Relaxed structures: amorphous SiO2/HfO2 with an oxide layer of 75% Al and 25% Th

Each slab has the added oxide between SiO2 below and HfO2 above. Learned potentials melted, quenched and relaxed it. DFT then relaxed only its middle, for up to 12 steps.

A slab (Al6Hf24O109Si24Th2), relaxed in r2SCAN:
165
Lattice="10.5 0 0 0 10.5 0 0 0 29" pbc="T T F"
O 1.267 0.123 5.394
O 0.49 7.967 5.498
O 6.557 0.323 5.588
O 2.345 2.781 5.566
O 9.202 10.196 5.635
O 3.813 0.568 5.706
O 9.549 5.747 5.887
Si 2.338 1.19 6.023
O 5.148 8.707 5.995
Si 0.176 9.542 5.966
O 1.743 5.409 6.051
O 7.135 4.186 6.212
O 4.388 4.452 6.279
Si 0.481 6.482 6.284
O 7.004 6.656 6.307
Si 5.132 10.328 6.251
Si 2.765 4.144 6.421
Si 7.849 10.387 6.519
Si 8.097 5.47 6.587
Si 6.256 7.944 6.926
Si 5.749 4.013 7.102
O 7.51 8.94 7.19
O 1.971 1.234 7.607
O 0.181 9.492 7.58
O 5.652 2.505 7.656
O 7.8 0.941 7.781
O 5.297 0.058 7.877
O 0.517 6.892 7.858
O 2.685 3.723 7.991
O 8.501 5.274 8.163
O 5.387 7.601 8.257
Si 6.307 1.23 8.428
O 5.978 4.854 8.493
Si 0.326 8.301 8.648
Si 2.272 2.344 8.737
O 0.793 2.778 9.339
Si 7.289 5.284 9.323
O 1.707 8.431 9.535
O 9.577 8.237 9.686
Si 5.572 7.696 9.85
O 3.137 1.785 9.948
O 6.425 1.183 10.032
O 6.798 6.631 10.128
O 4.077 7.547 10.434
O 7.689 4.214 10.461
O 6.058 9.109 10.466
Si 2.772 8.492 10.774
Si 0.846 3.226 10.867
O 3.259 10.065 10.952
Si 6.756 10.431 11.017
O 8.31 10.078 11.147
O 2.186 4.095 11.187
Si 9.454 8.925 11.151
Si 2.855 1.069 11.45
O 10.107 4.049 11.407
O 0.294 9.707 11.485
O 1.148 1.748 11.645
Si 8.534 4.116 11.83
O 2.28 7.928 12.19
O 3.733 2.208 12.313
O 9.171 7.862 12.36
O 6.232 0.409 12.498
Si 3.062 3.682 12.484
O 8.252 2.768 12.638
Al 0.581 0.347 12.699
O 8.243 5.426 12.746
O 4.197 4.81 12.767
O 2.307 0.318 13.105
Si 9.13 6.597 13.421
O 9.63 0.43 13.725
O 2 3.667 13.735
O 0.061 5.968 13.785
Al 2.286 8.102 13.888
Si 6.387 0.469 14.087
Al 8.902 2.067 14.061
Si 4.208 5.643 14.164
O 5.324 6.761 14.307
O 2.705 6.358 14.392
Al 1.355 5.144 14.485
O 0.779 8.773 14.535
Al 3.283 0.248 14.565
O 4.949 0.986 14.734
O 7 9.588 14.652
O 7.292 1.645 14.84
O 8.568 7.354 14.762
O 3.591 9.011 14.752
Hf 9.432 9.185 14.904
O 10.122 2.694 15.041
O 4.308 4.503 15.327
O 2.418 1.298 15.66
Al 1.217 2.669 15.677
Hf 5.545 3.023 15.687
O 7.061 4.202 15.67
Th 5.687 8.138 15.943
O 1.55 4.402 16.071
O 9.35 9.922 16.714
O 1.058 2.298 17.443
O 3.753 2.926 17.428
O 6.505 6.456 17.394
O 3.929 6.602 17.364
O 3.966 9.738 17.408
O 6.277 2.728 17.517
O 6.492 9.752 17.457
Th 7.961 0.982 17.598
Hf 7.647 4.686 17.551
O 1.427 6.585 17.64
O 1.452 9.792 17.642
Hf 2.672 4.888 17.714
Hf 2.666 0.977 17.787
O 9.267 5.641 17.927
Hf 2.684 8.182 18.012
O 8.888 3.077 18.08
O 9.451 8.181 19.029
Hf 0.066 2.681 19.096
Hf 5.068 2.888 19.14
Hf 0.006 6.533 19.074
Hf 5.37 6.466 19.1
Hf 0.052 9.75 19.1
Hf 5.344 9.813 19.134
O 4.107 1.088 19.243
O 4.076 4.721 19.238
O 9.435 0.906 19.267
O 1.238 4.514 19.328
O 6.648 4.622 19.428
O 4.074 8.12 19.43
O 6.625 1.047 19.548
O 1.474 1.107 19.577
O 6.54 8.102 19.64
O 1.442 8.155 19.637
O 0.243 2.841 21.219
O 5.489 2.847 21.224
O 0.234 6.345 21.223
O 5.486 6.341 21.21
O 0.236 9.836 21.225
O 5.489 9.837 21.218
O 2.767 2.839 21.418
O 8.016 2.844 21.413
O 2.76 6.341 21.411
O 8.014 6.344 21.422
O 2.764 9.839 21.413
O 8.015 9.845 21.426
Hf 1.652 1.09 21.704
Hf 6.903 1.094 21.708
Hf 1.651 4.59 21.702
Hf 6.9 4.594 21.703
Hf 1.646 8.091 21.707
Hf 6.902 8.093 21.703
Hf 4.235 2.841 22.807
Hf 9.486 2.843 22.802
Hf 4.237 6.34 22.794
Hf 9.485 6.342 22.81
Hf 4.235 9.838 22.8
Hf 9.487 9.842 22.812
O 0.28 1.092 23.175
O 3.089 1.089 23.231
O 5.529 1.09 23.176
O 8.34 1.099 23.236
O 0.28 4.594 23.175
O 3.089 4.592 23.228
O 5.529 4.597 23.175
O 8.338 4.591 23.232
O 0.279 8.093 23.185
O 3.088 8.09 23.227
O 5.528 8.087 23.171
O 8.337 8.094 23.237

A slab (Al6Hf24O109Si24Th2), relaxed in r2SCAN:
165
Lattice="10.5 0 0 0 10.5 0 0 0 29" pbc="T T F"
O 7.506 3.908 5.164
O 10.264 2.8 5.441
O 5.923 6.235 5.354
Si 8.931 3.667 5.95
Si 6.281 4.722 5.925
O 4.933 3.802 5.997
O 3.517 6.931 5.982
O 5.306 8.948 5.995
O 1.143 0.468 6.071
O 2.437 2.69 6.078
Si 5.055 7.336 6.219
O 4.754 1.205 6.289
O 9.44 5.187 6.26
Si 0.943 2.064 6.357
O 1.452 8.335 6.478
Si 3.985 2.627 6.626
O 1.377 5.684 6.802
Si 2.263 7.018 6.986
Si 4.836 10.209 6.954
Si 1.723 9.815 7.056
O 8.547 2.899 7.333
O 6.855 5.044 7.414
O 3.308 9.922 7.381
Si 10.419 5.594 7.481
O 5.298 7.05 7.806
O 0.447 2.175 7.926
O 3.798 2.827 8.23
O 10.167 6.987 8.258
O 5.816 10.239 8.26
Si 6.586 6.3 8.399
Si 9.658 3 8.511
O 7.691 7.498 8.464
O 1.031 9.946 8.478
O 2.628 7.058 8.566
O 10.247 4.505 8.663
Si 9.039 7.407 9.369
O 6.255 5.5 9.718
Si 5.837 0.418 9.765
O 6.841 1.711 9.77
Si 3.766 2.592 9.815
O 9.317 2.287 9.893
O 9.731 8.746 10.008
Si 0.687 9.543 9.996
O 4.403 1.12 10.13
O 2.185 2.488 10.145
Si 2.373 6.938 10.191
O 8.499 6.303 10.477
O 4.43 3.824 10.634
O 1.813 8.469 10.609
O 1.222 5.87 10.726
Si 7.971 2.221 10.809
O 0.659 0.418 10.943
O 6.33 9.883 10.912
Si 7.258 5.307 10.963
O 3.722 6.426 10.969
O 7.75 3.784 11.228
Si 1.228 1.996 11.322
O 0.418 3.435 11.743
Si 4.531 5.131 11.658
O 8.154 1.156 12.015
Si 0.569 5.067 12.011
O 6.099 5.586 12.083
Al 7.505 10.012 12.193
O 9.712 5.898 12.478
O 8.46 8.55 12.455
O 2.063 1.632 12.656
O 3.91 4.598 13.024
Si 9.349 7.388 13.131
O 1.464 5.236 13.364
O 4.335 9.804 13.433
O 0.368 7.979 13.469
Th 2.138 9.996 13.766
Al 1.435 6.749 14.229
O 6.888 10.158 14.171
Th 2.939 3.128 14.382
O 5.071 2.46 14.518
O 8.617 6.961 14.514
O 2.832 7.735 14.543
Si 5.422 9.356 14.519
O 5.797 7.792 14.669
O 2.24 1.062 15.103
O 8.345 1.669 15.168
Si 8.002 0.067 15.386
O 9.22 9.527 15.402
Hf 6.392 2.954 15.817
O 0.672 6.498 15.781
Al 6.305 6.598 15.836
O 0.436 3.573 15.852
O 5.739 4.889 15.901
O 4.706 9.717 15.989
Al 9.512 2.622 16.197
Hf 9.456 7.587 16.19
O 3.005 4.375 16.392
Hf 3.388 8.128 16.447
O 1.643 9.233 16.356
O 8.236 3.814 16.577
O 7.264 0.055 16.838
O 7.711 6.752 16.926
Hf 1.158 4.862 17.159
O 5.147 7.112 17.157
O 5.516 2.087 17.294
O 10.115 1.379 17.423
Hf 4.491 5.12 17.718
O 2.7 6.535 17.683
Hf 1.196 0.013 17.826
O 2.886 1.064 17.763
O 9.9 6.044 17.845
Hf 4.93 0.262 17.982
Al 8.153 5.045 17.961
O 9.192 8.811 18.055
O 3.605 9.069 18.316
Al 7.962 10.067 18.412
O 6.411 5.223 18.474
O 1.104 3.459 18.687
O 6.394 9.28 18.821
O 8.805 3.874 19.107
O 3.826 3.956 19.102
Hf 6.324 7.235 19.123
O 1.056 8.854 19.125
Hf 2.843 2.331 19.381
Hf 9.842 2.321 19.364
Hf 10.006 7.427 19.38
Hf 2.708 7.639 19.44
O 8.432 0.771 19.613
O 4.523 6.576 19.731
O 1.109 1.045 19.776
O 4.472 0.991 19.775
O 1.156 6.34 19.849
O 8.146 6.651 19.774
O 2.866 2.238 21.469
O 6.367 2.243 21.469
O 9.867 2.237 21.47
O 2.865 7.486 21.453
O 6.362 7.49 21.452
O 9.869 7.486 21.456
O 2.866 4.957 21.654
O 6.368 4.961 21.656
O 9.87 4.957 21.651
O 2.865 10.211 21.66
O 6.367 10.215 21.663
O 9.865 10.211 21.66
Hf 1.118 6.073 21.935
Hf 4.616 6.072 21.934
Hf 8.12 6.073 21.932
Hf 1.116 0.825 21.952
Hf 4.616 0.825 21.951
Hf 8.117 0.827 21.953
Hf 2.865 8.732 23.042
Hf 6.365 8.733 23.042
Hf 9.866 8.735 23.043
Hf 2.867 3.488 23.051
Hf 6.368 3.491 23.051
Hf 9.869 3.491 23.05
O 1.119 2.192 23.428
O 4.617 2.191 23.427
O 8.117 2.193 23.428
O 1.119 7.437 23.412
O 4.614 7.436 23.41
O 8.114 7.438 23.406
O 1.116 4.635 23.469
O 4.615 4.634 23.467
O 8.12 4.636 23.466
O 1.114 9.879 23.473
O 4.614 9.877 23.471
O 8.117 9.879 23.475

A slab (Al6Hf24O109Si24Th2), relaxed in r2SCAN:
165
Lattice="10.5 0 0 0 10.5 0 0 0 29" pbc="T T F"
O 0.204 5.249 5.314
O 2.096 7.242 5.447
O 9.776 2.42 5.569
O 7.091 1.838 5.715
O 10 7.893 5.67
O 7.37 8.236 5.653
O 4.869 7.239 5.783
O 8.949 10.359 5.778
Si 0.604 6.722 5.935
Si 8.625 1.405 6.201
Si 10.411 3.842 6.151
O 4.255 3.054 6.319
Si 3.409 7.758 6.292
Si 8.78 8.806 6.251
O 3.461 9.398 6.317
Si 6.324 7.329 6.505
Si 5.748 2.313 6.602
O 1.421 3.504 6.734
O 7.015 5.874 6.694
O 5.224 0.851 7.123
O 9.135 4.276 7.064
Si 2.862 2.906 7.241
Si 3.783 0.12 7.348
O 2.651 1.291 7.31
O 6.499 3.457 7.474
Si 7.624 4.631 7.518
O 0.657 6.54 7.552
O 8.755 1.414 7.844
O 3.221 7.095 7.77
O 8.639 8.682 7.9
O 6.136 8.044 7.969
Si 1.826 6.92 8.594
O 3.176 3.6 8.699
O 3.758 9.966 8.809
Si 7.291 8.768 8.859
O 7.843 4.937 9.082
O 7.026 10.352 9.107
Si 8.203 0.94 9.301
O 1.732 8.325 9.444
O 2.132 5.775 9.67
O 7.577 2.283 9.903
Si 2.974 9.245 10.034
Si 2.544 4.273 10.059
Si 7.473 3.849 10.201
O 6.923 8.12 10.318
O 9.241 0.25 10.36
O 5.955 4.196 10.526
O 4.125 8.287 10.709
O 1.194 3.801 10.856
O 2.353 10.358 11.059
O 3.621 4.02 11.243
Si 5.641 8.633 11.245
O 8.425 4.09 11.46
O 5.664 10.192 11.494
Si 5.104 3.779 11.817
Si 9.192 10.363 11.973
O 8.965 8.727 12.233
Si 1.761 0.511 12.443
O 5.474 2.375 12.479
Si 1.301 3.673 12.5
O 0.184 0.127 12.556
O 8.008 0.691 12.668
Al 6.234 0.782 12.689
O 1.805 2.14 12.652
O 5.836 7.819 12.667
Si 8.81 4.448 12.944
O 0.355 6.907 12.93
O 5.495 4.886 12.98
O 8.294 6.134 12.978
O 10.313 3.971 13.152
Si 9.403 7.492 13.161
Al 6.442 6.338 13.306
O 2.158 4.741 13.363
O 2.698 0.05 13.678
Al 1.662 6.319 13.951
O 7.959 3.808 14.143
O 5.615 0.111 14.209
O 3.013 7.363 14.245
O 9.123 7.77 14.734
Th 4.64 8.498 14.929
O 5.891 6.48 14.967
Al 3.039 1.075 15.067
Th 5.217 4.243 15.388
O 4.488 2.057 15.451
O 0.806 6.416 15.642
O 1.812 2.116 15.686
Al 5.813 0.841 15.828
Al 8.324 3.387 15.797
Si 10.133 7.594 16
O 6.978 2.216 16.168
O 3.375 4.946 16.24
O 0.458 8.977 16.153
O 3.331 10.186 16.184
O 6.448 9.706 16.345
O 7.494 4.756 16.551
O 9.664 2.8 16.702
Hf 0.982 2.488 17.319
Hf 2.131 6.001 17.311
O 9.273 7.126 17.305
O 3.546 7.722 17.252
Hf 1.955 9.372 17.42
O 5.45 0.864 17.877
O 5.464 4.149 17.889
O 0.818 0.555 17.983
O 0.94 4.448 17.964
O 6.184 7.63 18.118
Hf 6.804 2.505 18.245
O 1.214 7.626 18.204
Hf 6.908 9.643 18.243
Hf 7.146 5.783 18.267
O 8.006 0.977 18.689
O 3.122 2.46 19.013
O 8.014 3.848 19
O 8.709 9.185 18.983
O 3.255 5.873 19.098
O 3.231 9.545 19.136
Hf 4.421 7.665 19.168
Hf 10.007 7.626 19.293
Hf 9.85 0.467 19.419
Hf 4.184 0.776 19.45
Hf 4.217 4.162 19.466
Hf 9.907 4.368 19.46
O 8.596 6.125 19.536
O 0.109 2.434 19.752
O 5.611 2.443 19.937
O 5.688 5.84 19.863
O 5.662 9.511 19.855
O 0.526 5.931 20.015
O 0.472 9.403 19.985
O 4.492 0.682 21.544
O 9.743 0.683 21.542
O 4.492 4.182 21.545
O 9.742 4.181 21.54
O 4.492 7.681 21.541
O 9.741 7.688 21.542
O 1.771 0.686 21.737
O 7.021 0.68 21.742
O 1.77 4.185 21.739
O 7.019 4.179 21.739
O 1.769 7.687 21.734
O 7.02 7.683 21.74
Hf 0.656 2.435 22.025
Hf 5.905 2.429 22.028
Hf 0.656 5.937 22.022
Hf 5.906 5.931 22.027
Hf 0.653 9.437 22.023
Hf 5.905 9.432 22.028
Hf 3.239 0.683 23.128
Hf 8.493 0.681 23.13
Hf 3.242 4.184 23.13
Hf 8.493 4.181 23.126
Hf 3.24 7.685 23.125
Hf 8.492 7.684 23.128
O 4.536 2.432 23.502
O 9.787 2.435 23.498
O 2.096 5.937 23.549
O 4.538 5.936 23.501
O 9.788 5.936 23.495
O 4.53 9.432 23.496
O 9.784 9.437 23.498
O 2.094 2.436 23.554
O 7.346 2.432 23.555
O 7.348 5.931 23.55
O 2.089 9.436 23.553
O 7.341 9.432 23.561

A slab (Al6Hf24O109Si24Th2), relaxed in r2SCAN:
165
Lattice="10.5 0 0 0 10.5 0 0 0 29" pbc="T T F"
O 7.592 0.254 5.344
O 5.003 0.852 5.334
O 8.409 8.034 5.349
O 2.281 0.068 5.62
O 10.147 10.115 5.57
O 7.334 5.437 5.721
O 4.732 4.597 5.784
O 6.743 2.852 5.889
Si 8.635 9.6 5.871
Si 6.46 1.243 6.004
Si 3.574 0.929 6.132
O 3.147 2.494 6.087
O 2.041 4.934 6.057
O 9.927 5.965 6.154
Si 8.407 6.592 6.179
Si 6.264 4.363 6.339
Si 3.355 4.049 6.472
Si 0.918 10.482 6.518
Si 0.693 5.272 6.925
O 0.814 1.424 7.241
O 8.428 9.501 7.481
O 3.861 0.274 7.608
O 6.341 0.931 7.597
O 0.218 3.897 7.59
O 7.872 6.981 7.671
O 0.94 9.397 7.722
O 5.873 8.886 7.787
O 6.105 4.55 7.971
O 3.555 4.084 8.098
O 1.153 6.205 8.153
Si 7.405 8.448 8.176
Si 5.293 10.36 8.249
Si 0.314 2.493 8.331
O 9.287 2.164 8.724
Si 4.897 4.13 9.011
Si 0.747 9.419 9.346
O 1.165 2.585 9.725
Si 1.112 6.631 9.695
O 0.226 7.965 9.773
O 7.529 8.348 9.777
O 10.078 10.425 9.757
O 5.14 2.83 9.946
O 5.234 10.465 9.851
Si 9.136 1.188 10.005
O 4.696 5.285 10.099
O 2.628 6.916 10.138
O 7.64 0.728 10.169
O 2.048 9.766 10.254
O 5.088 7.746 10.608
O 0.39 5.605 10.701
Si 4.023 6.554 10.835
Si 6.365 0.221 10.968
Si 6.607 7.993 11.058
O 9.693 1.95 11.331
Si 0.78 2.365 11.316
Si 5.58 3.02 11.51
O 6.852 4.028 11.486
Si 2.172 10.159 11.847
O 1.702 1.228 11.925
O 7.19 6.718 11.856
O 6.628 9.41 11.884
O 6.019 1.469 11.967
Si 0.145 5.106 12.209
O 0.911 3.678 12.263
Si 7.49 5.219 12.387
O 3.854 6.245 12.391
O 3.676 10.147 12.42
O 9.065 4.955 12.469
O 4.523 3.322 12.669
O 1.217 9.261 12.806
O 0.711 6.085 13.367
O 6.83 5.062 13.864
Th 4.604 0.922 13.979
Th 4.236 5.14 14.227
Al 0.985 9.357 14.507
O 2.603 1.921 14.623
Si 0.901 6.425 14.948
O 6.134 10.186 14.907
O 0.217 0.402 14.955
O 2.504 6.742 15.072
O 5.858 2.971 15.22
Al 7.282 3.987 15.216
O 8.796 3.142 15.372
O 0.193 7.905 15.388
O 5.148 7.043 15.453
O 2.5 9.539 15.491
Al 9.526 1.555 15.583
O 0.293 5.233 15.831
Hf 1.966 1.042 16.168
O 3.773 4.313 16.158
Al 7.062 9.843 16.298
O 4.196 1.122 16.357
O 8.438 0.49 16.522
Al 4.665 2.899 16.525
O 7.493 5.207 16.506
Hf 3.533 7.859 16.521
O 7.758 8.148 16.543
Al 6.549 6.758 16.575
O 0.103 2.12 16.93
Hf 9.6 4.444 17.237
Hf 9.724 8.168 17.458
O 2.391 6.757 17.644
O 0.505 9.965 17.667
O 6.032 9.978 17.776
O 2.643 2.06 17.901
O 5.304 6.872 17.881
O 9.528 6.32 17.97
O 5.412 2.574 18.072
O 3.213 9.515 18.079
Hf 4.383 0.723 18.401
Hf 9.506 0.947 18.375
O 8.504 2.958 18.412
O 8.76 9.438 18.716
O 0.628 4.346 18.825
Hf 1.79 6.226 19.393
O 0.688 7.972 19.428
Hf 1.657 9.773 19.38
Hf 6.788 2.717 19.506
Hf 1.798 2.825 19.5
Hf 6.973 9.775 19.579
O 0.542 1.117 19.656
O 6.254 4.591 19.782
Hf 5.408 6.411 19.792
O 5.729 0.885 19.928
O 3.065 0.837 20.048
O 8.236 0.986 20.026
O 2.991 4.459 20.025
O 6.683 7.867 19.954
O 3.438 7.42 20.059
O 1.867 2.646 21.668
O 7.116 2.649 21.679
O 1.864 6.15 21.672
O 7.112 6.152 21.685
O 1.863 9.641 21.668
O 7.11 9.645 21.681
O 4.396 2.645 21.869
O 9.643 2.647 21.873
O 4.394 6.145 21.866
O 9.64 6.147 21.873
O 4.392 9.643 21.875
O 9.639 9.642 21.877
Hf 3.282 0.893 22.151
Hf 8.531 0.894 22.163
Hf 3.28 4.394 22.151
Hf 8.528 4.395 22.166
Hf 3.277 7.893 22.154
Hf 8.524 7.895 22.168
Hf 0.621 2.643 23.257
Hf 5.865 2.643 23.263
Hf 0.615 6.143 23.259
Hf 5.86 6.144 23.266
Hf 0.619 9.641 23.258
Hf 5.864 9.643 23.266
O 1.914 0.891 23.622
O 7.161 0.896 23.634
O 1.914 4.39 23.625
O 7.16 4.391 23.64
O 1.914 7.896 23.632
O 7.16 7.899 23.646
O 4.718 0.895 23.685
O 9.974 0.895 23.686
O 4.717 4.397 23.683
O 9.973 4.397 23.688
O 4.717 7.891 23.685
O 9.971 7.891 23.69

A slab (Al6Hf24O109Si24Th2), relaxed in r2SCAN:
165
Lattice="10.5 0 0 0 10.5 0 0 0 29" pbc="T T F"
O 1.678 7.81 5.285
O 2.26 10.498 5.518
O 1.025 2.388 5.728
O 1.518 5.007 5.783
O 9.948 6.637 5.75
O 4.038 8.484 5.937
Si 2.509 8.99 6.043
O 7.526 5.428 6.056
Si 1.042 6.544 6.067
Si 2.102 1.363 6.393
O 3.497 2.172 6.383
O 5.216 6.1 6.418
O 5.687 0.768 6.543
O 5.747 3.474 6.458
Si 0.705 3.779 6.503
O 9.637 4.157 6.476
Si 9.001 5.64 6.605
Si 6.244 4.941 6.904
Si 4.938 7.596 6.946
Si 4.978 2.168 6.997
O 6.199 8.6 7.218
O 2.074 9.091 7.596
O 1.365 6.654 7.666
Si 6.011 10.142 7.684
O 1.629 1.094 7.942
O 0.963 3.523 8.105
O 8.922 6.267 8.097
O 4.189 7.248 8.314
O 7.383 0.137 8.352
O 9.574 1.588 8.401
O 6.573 4.87 8.511
O 4.911 2.234 8.641
Si 1.471 7.997 8.591
Si 0.591 2.062 8.745
O 4.709 10.22 8.71
O 10.448 8.305 9.018
Si 8.236 1.189 9.22
Si 9.355 7.171 9.398
O 7.395 2.512 9.514
Si 4.52 1.011 9.67
Si 6.858 3.993 9.874
Si 3.884 7.391 9.89
O 2.334 7.84 9.941
O 8.237 8.179 10.049
O 3.087 1.112 10.338
O 0.751 2.134 10.331
O 4.123 5.963 10.531
O 8.554 0.361 10.575
O 9.919 6.255 10.613
O 4.785 8.456 10.705
O 2.885 3.646 10.765
O 5.533 3.803 10.815
O 8.005 4.649 10.758
O 5.469 0.605 10.988
Si 2.169 2.231 11.109
Si 8.392 9.359 11.158
Si 4.135 4.535 11.253
Si 5.43 9.583 11.629
Si 8.995 5.491 11.737
O 6.967 9.236 11.96
O 9.488 9.298 12.343
O 8.036 6.583 12.499
O 1.984 1.916 12.628
O 4.076 4.722 12.83
O 9.812 4.703 12.875
O 4.799 9.59 13.108
O 7.47 3.686 13.573
O 3.252 7.487 13.59
Th 6.323 1.983 13.849
Si 9.503 9.79 13.909
Al 3.849 5.915 14.021
Al 2.662 1.395 14.111
Si 3.613 8.972 14.107
O 10.172 0.701 14.226
O 4.305 1.941 14.241
Th 7.254 7.413 14.281
O 2.558 10.14 14.301
Al 8.895 4.349 14.357
O 7.907 9.919 14.401
O 10.084 8.542 14.731
O 5.45 6.046 14.816
O 8.74 5.944 15.235
O 1.763 2.289 15.385
Al 0.034 1.798 15.496
O 3.219 5.087 15.536
O 4.446 8.694 15.507
O 9.262 3.049 15.617
O 6.748 1.098 15.875
O 6.374 3.548 15.926
O 1.258 6.82 16.065
O 7.954 8.29 16.298
Al 7.566 10.055 16.284
Hf 9.862 7.431 16.385
Hf 5.189 4.924 16.535
Si 2.162 5.682 16.652
O 0.455 1.242 17.143
Hf 7.606 2.439 17.151
O 8.554 0.553 17.422
Hf 2.173 2.452 17.428
O 1.345 4.497 17.414
O 5.927 6.676 17.365
Hf 4.653 8.315 17.384
O 6.125 9.623 17.534
O 3.315 6.319 17.7
O 4.043 3.565 17.811
O 3.195 0.965 18.038
O 9.76 6.101 18.038
O 10.216 8.62 18.107
O 6.511 4.39 18.365
O 9.065 2.915 18.615
O 2.963 8.704 18.611
O 6.369 1.762 18.727
Hf 10.088 1.028 18.911
Hf 10.355 4.39 19.058
O 1.024 2.72 19.171
Hf 5.258 3.261 19.328
Hf 6.57 6.377 19.29
Al 2.95 10.349 19.336
O 7.733 8.09 19.393
Hf 6.595 10.044 19.412
Hf 9.642 7.515 19.55
O 5.094 7.827 19.5
Hf 3.153 6.946 19.624
O 1.262 0.118 19.895
O 1.261 5.995 19.916
O 4.684 0.08 19.974
O 8.397 0.241 19.968
O 4.717 5.401 19.951
O 8.43 5.624 19.993
O 3.035 9.259 21.549
O 6.532 9.262 21.549
O 10.035 9.264 21.547
O 3.033 4.009 21.56
O 6.535 4.009 21.561
O 10.035 4.011 21.563
O 3.034 1.285 21.744
O 6.534 1.286 21.747
O 10.034 1.29 21.745
O 10.035 6.536 21.743
O 3.035 6.533 21.755
O 6.535 6.534 21.753
Hf 1.283 0.171 22.031
Hf 4.783 0.169 22.029
Hf 8.284 0.172 22.03
Hf 1.284 5.419 22.044
Hf 4.784 5.419 22.045
Hf 8.285 5.418 22.045
Hf 3.034 2.751 23.139
Hf 6.534 2.751 23.141
Hf 10.035 2.752 23.143
Hf 3.035 8.008 23.136
Hf 6.535 8.008 23.136
Hf 10.035 8.006 23.13
O 1.285 4.045 23.516
O 4.783 4.045 23.514
O 8.283 4.044 23.517
O 1.283 9.297 23.502
O 4.782 9.298 23.503
O 8.281 9.297 23.499
O 1.284 1.602 23.562
O 4.783 1.603 23.56
O 8.284 1.603 23.564
O 1.28 6.857 23.565
O 4.785 6.858 23.568
O 8.288 6.859 23.565

A slab (Al6Hf24O109Si24Th2), relaxed in r2SCAN:
165
Lattice="10.5 0 0 0 10.5 0 0 0 29" pbc="T T F"
O 0.426 2.668 5.293
O 3.056 2.138 5.415
O 5.72 2.302 5.358
O 8.345 2.953 5.445
O 6.562 4.777 5.923
Si 6.883 3.196 6.053
Si 4.426 1.811 6.206
Si 1.737 2.535 6.248
Si 9.728 3.36 6.153
O 4.343 6.039 6.247
O 10.031 4.957 6.278
O 3.531 8.483 6.326
O 1.696 6.511 6.426
O 4.562 0.267 6.582
Si 3.181 6.99 6.828
O 1.871 3.975 7.017
Si 5.746 5.693 6.972
Si 0.891 5.282 7.118
O 1.403 1.349 7.324
Si 4.098 9.515 7.449
O 6.633 6.939 7.46
O 4.299 2.592 7.629
O 6.863 2.815 7.647
O 9.836 2.84 7.707
O 9.449 0.381 8.182
Si 0.095 1.511 8.28
O 5.412 4.876 8.333
O 5.341 8.984 8.338
Si 5.512 3.273 8.448
O 3.284 7.019 8.462
O 7.892 8.933 8.51
O 2.936 9.624 8.6
O 0.522 5.616 8.657
Si 6.588 8.017 8.664
Si 8.333 10.291 9.238
Si 2.566 8.206 9.358
O 6.95 0.666 9.54
O 0.972 7.943 9.601
O 0.699 1.586 9.807
O 3.419 1.115 10.015
O 5.779 2.95 9.995
Si 0.346 6.472 10.009
O 6.763 7.485 10.144
O 9.275 6.47 10.433
Si 2.071 1.925 10.592
O 2.229 3.509 10.639
Si 6.514 1.717 10.714
O 8.954 10.159 10.745
O 3.243 8.128 10.791
Si 7.811 6.718 11.146
O 1.302 5.847 11.175
O 3.981 5.272 11.363
O 6.862 5.405 11.417
Si 3.851 0.654 11.525
O 7.825 1.881 11.641
Si 2.453 4.786 11.627
O 5.329 1.31 11.81
Si 8.659 0.527 12.114
O 2.453 1.315 12.126
Si 5.395 5.664 12.12
O 5.274 7.303 12.292
Si 3.883 8.143 12.256
O 4.181 9.787 12.347
O 8.094 7.5 12.51
O 10.01 0.913 12.849
O 7.652 10.233 13.144
O 2.207 4.353 13.171
O 5.441 4.879 13.478
O 3.038 7.665 13.488
Al 7.603 8.56 13.756
Th 5.311 0.532 14.505
Al 10.493 1.127 14.483
Si 2.294 3.637 14.634
O 1.133 2.459 14.768
O 6.148 8.731 14.771
O 3.809 3.094 14.872
Al 5.282 4.143 14.995
O 6.634 2.988 15.238
O 8.511 8.264 15.286
O 9.278 2.106 15.387
O 3.748 9.959 15.369
O 0.433 10.212 15.354
O 1.463 7.393 15.693
Th 3.639 7.697 15.697
O 1.539 4.563 15.787
Hf 10.431 8.46 15.942
Al 0.035 3.474 16.014
Si 7.972 2.821 16.146
O 4.999 5.45 16.111
O 8.849 4.264 16.285
Al 6.993 8.4 16.421
O 5.876 0.676 16.459
O 5.375 8.402 17.241
O 7.39 6.947 17.461
O 7.825 2.045 17.558
O 0.344 3.402 17.744
O 3.229 6.414 17.811
O 7.469 9.565 17.788
O 3.145 1.067 17.878
O 10.337 6.145 17.889
O 0.076 8.832 17.855
O 3.024 9.042 17.853
Hf 4.796 10.343 17.88
O 3.357 3.868 17.962
O 6.737 4.283 18.005
Hf 4.923 5.181 18.13
Hf 8.479 5.374 18.132
O 10.18 0.799 18.174
Hf 1.623 5.103 18.179
Hf 1.505 10.442 18.371
Al 8.604 0.132 18.651
O 5.286 1.45 19.173
Hf 6.872 8.035 19.283
Hf 3.397 2.489 19.41
Hf 6.887 2.7 19.37
Hf 3.358 7.775 19.409
Hf 10.3 2.45 19.471
O 5.223 6.705 19.453
Hf 10.34 7.656 19.491
O 8.731 3.997 19.725
O 1.616 6.637 19.658
O 8.496 6.725 19.694
O 1.588 1.421 19.776
O 5.097 9.269 19.762
O 8.44 1.421 19.872
O 5.064 3.903 19.888
O 1.583 3.968 19.873
O 1.584 9.181 19.928
O 8.711 9.252 19.868
O 3.364 2.833 21.526
O 6.872 2.831 21.53
O 10.362 2.833 21.53
O 3.363 8.086 21.52
O 6.867 8.08 21.522
O 10.362 8.085 21.519
O 3.366 0.112 21.716
O 6.865 0.108 21.711
O 10.362 0.112 21.713
O 3.361 5.358 21.723
O 6.864 5.358 21.722
O 10.36 5.359 21.722
Hf 1.61 4.244 22.012
Hf 5.112 4.246 22.014
Hf 8.612 4.241 22.017
Hf 1.612 9.497 22
Hf 5.114 9.495 22.003
Hf 8.613 9.491 22
Hf 3.365 1.58 23.108
Hf 6.865 1.573 23.109
Hf 10.362 1.576 23.109
Hf 3.36 6.834 23.106
Hf 6.863 6.831 23.108
Hf 10.361 6.833 23.105
O 1.613 0.43 23.528
O 5.117 0.43 23.532
O 8.611 0.425 23.529
O 1.614 2.871 23.483
O 5.112 2.872 23.483
O 8.613 2.868 23.491
O 1.61 5.684 23.536
O 5.112 5.686 23.535
O 8.61 5.682 23.539
O 1.609 8.125 23.472
O 5.109 8.126 23.478
O 8.613 8.123 23.478
